Relaxed structures from a DFT study of these cases:
- an inhibitor layer of butanethiol (bound by BuSH + NH2* → C4H9S* + NH3) on amorphous Si3N4 with 4.3 NH2 and 4.3 NH per nm²
- a full inhibitor layer of butanethiol (bound by BuSH + NH2* → C4H9S* + NH3) on amorphous Si3N4 with 4.3 NH2 and 4.3 NH per nm²

They can include metastable forms and reference structures, such as a clean host or a free molecule. Learned potentials proposed many of the starting structures, and made any amorphous part.

A slab (C8H42N44S2Si31), relaxed in r2SCAN+rVV10 with the first 39 atoms held:
127
Lattice="10.7284 0 0 0.5929 10.8538 0 0 0 30" pbc="T T F"
H 2.188 4.547 6
H 5.754 2.33 6.18
H 10.494 4.261 6.169
H 3.997 7.335 6.398
H 6.981 8.052 6.417
H 3.483 2.948 6.589
H 6.258 10.457 6.727
H 5.228 4.859 6.786
Si 1.007 4.577 6.898
H 1.956 8.568 7.009
H 10.335 1.802 7.178
N 3.734 6.919 7.282
Si 5.192 1.868 7.478
N 3.711 2.662 7.536
N 8.811 6.255 7.483
H 2.967 10.382 7.474
N 5.474 0.144 7.553
H 8.732 0.884 7.606
H 11.187 8.916 7.608
N 0.959 6.191 7.706
Si 7.428 7.49 7.714
N 8.138 0.096 7.828
Si 4.791 5.75 7.882
Si 2.231 7.385 7.867
N 10.335 8.554 8.019
N 1.193 3.546 8.275
Si 10.277 6.88 8.401
N 3.258 10.443 8.433
Si 10.619 2.415 8.501
N 6.178 6.616 8.522
Si 6.697 0.455 8.707
N 6.376 2.136 8.839
Si 2.889 3.427 8.774
Si 9.291 9.658 8.783
Si 8.696 4.95 8.914
N 7.897 8.588 8.904
N 9.094 3.269 8.985
N 3.942 4.813 9.137
N 2.371 7.853 9.543
Si 2.26 0.798 9.613
N 0.54 1.14 9.557
Si 3.482 9.264 9.634
Si 7.499 3.026 9.843
N 9.801 5.953 9.781
N 7.277 4.741 9.9
N 3.082 2.26 9.994
N 4.979 8.636 10.014
Si 6.639 8.92 10.041
Si 6.422 6.198 10.216
N 7.102 10.533 10.343
N 9.648 10.525 10.316
Si 3.928 5.09 10.824
N 3.419 10.566 10.808
Si 10.53 0.275 10.902
Si 1.962 7.069 11.099
N 7.036 7.588 11.099
N 5.009 6.286 11.242
N 2.302 5.34 11.285
Si 10.034 5.76 11.443
N 7.793 2.455 11.464
Si 8.425 10.344 11.509
Si 3.657 2.447 11.618
N 4.643 3.787 11.594
Si 4.694 7.943 11.621
N 0.963 9.692 11.621
N 11.098 7.072 11.705
N 10.508 4.125 11.832
N 3.031 7.985 12.145
N 4.733 1.266 12.251
N 10.5 1.364 12.267
Si 9.438 2.753 12.291
Si 4.363 10.705 12.264
Si 1.434 4.241 12.351
Si 10.636 8.573 12.412
N 8.955 8.863 12.362
H 5.119 3.999 12.468
N 8.752 6.048 12.537
Si 7.914 7.514 12.544
Si 6.452 1.77 12.556
N 2.212 2.702 12.56
N 5.267 9.28 12.59
N 7.388 0.385 12.903
Si 2.128 9.347 12.853
H 8.466 5.301 13.157
Si 1.282 1.388 13.27
N 2.936 10.807 13.329
H 5.581 9.145 13.547
H 7.861 10.662 13.724
N 6.213 2.893 13.821
N 9.052 3.171 13.932
H 3.734 5.384 13.904
N 0.856 8.742 13.871
H 7.017 3.379 14.199
S 1.385 5.123 14.339
H 9.807 3.695 14.364
S 6.864 7.474 14.441
H 8.873 2.367 14.525
H 5.478 2.73 14.492
H 1.003 7.93 14.458
H 3.382 3.862 14.747
C 3.172 4.933 14.728
N 0.885 1.671 14.91
H 3.788 7.526 15.109
H 9.071 8.255 15.072
H 0.854 2.625 15.246
H 9.207 5.763 15.333
H 1.376 1.076 15.56
C 8.289 7.688 15.586
C 3.575 5.601 16.032
C 3.393 7.114 16.045
C 8.827 6.385 16.149
H 2.326 7.353 16.062
H 4.638 5.374 16.182
H 7.908 8.324 16.389
H 8.01 5.825 16.619
H 10.765 7.152 16.669
H 3.034 5.15 16.873
H 10.839 4.665 17.015
C 9.94 6.628 17.164
H 5.159 7.59 17.202
C 4.082 7.772 17.231
H 3.925 8.852 17.234
C 10.45 5.334 17.785
H 9.577 7.3 17.949
H 3.704 7.375 18.177
H 9.648 4.811 18.313
H 0.524 5.524 18.501
